Relaxed structures: Pt2Al3 with Zn on 1 of 12 Al sites

The cell and atoms relaxed within their starting symmetry. The learned potential PET-MAD chose the sites of any additives.

The crystal (Al11Pt8Zn), relaxed in r2SCAN:
{"group": "C2/m", "cell": {"a": 10.393, "b": 8.418, "c": 8.952, "beta": 125.49}, "sites": [["Al", "2b", 0, 0.5, 0], ["Al", "4f", 0.25, 0.25, 0.5], ["Al", "4i", 0.1568, 0, 0.6661], ["Al", "4i", 0.1587, 0.5, 0.6686], ["Al", "8j", 0.0926, 0.2482, 0.834], ["Pt", "4i", 0.0812, 0.5, 0.3329], ["Pt", "4i", 0.0855, 0, 0.337], ["Pt", "8j", 0.1682, 0.2531, 0.1684], ["Zn", "2a", 0, 0, 0]]}
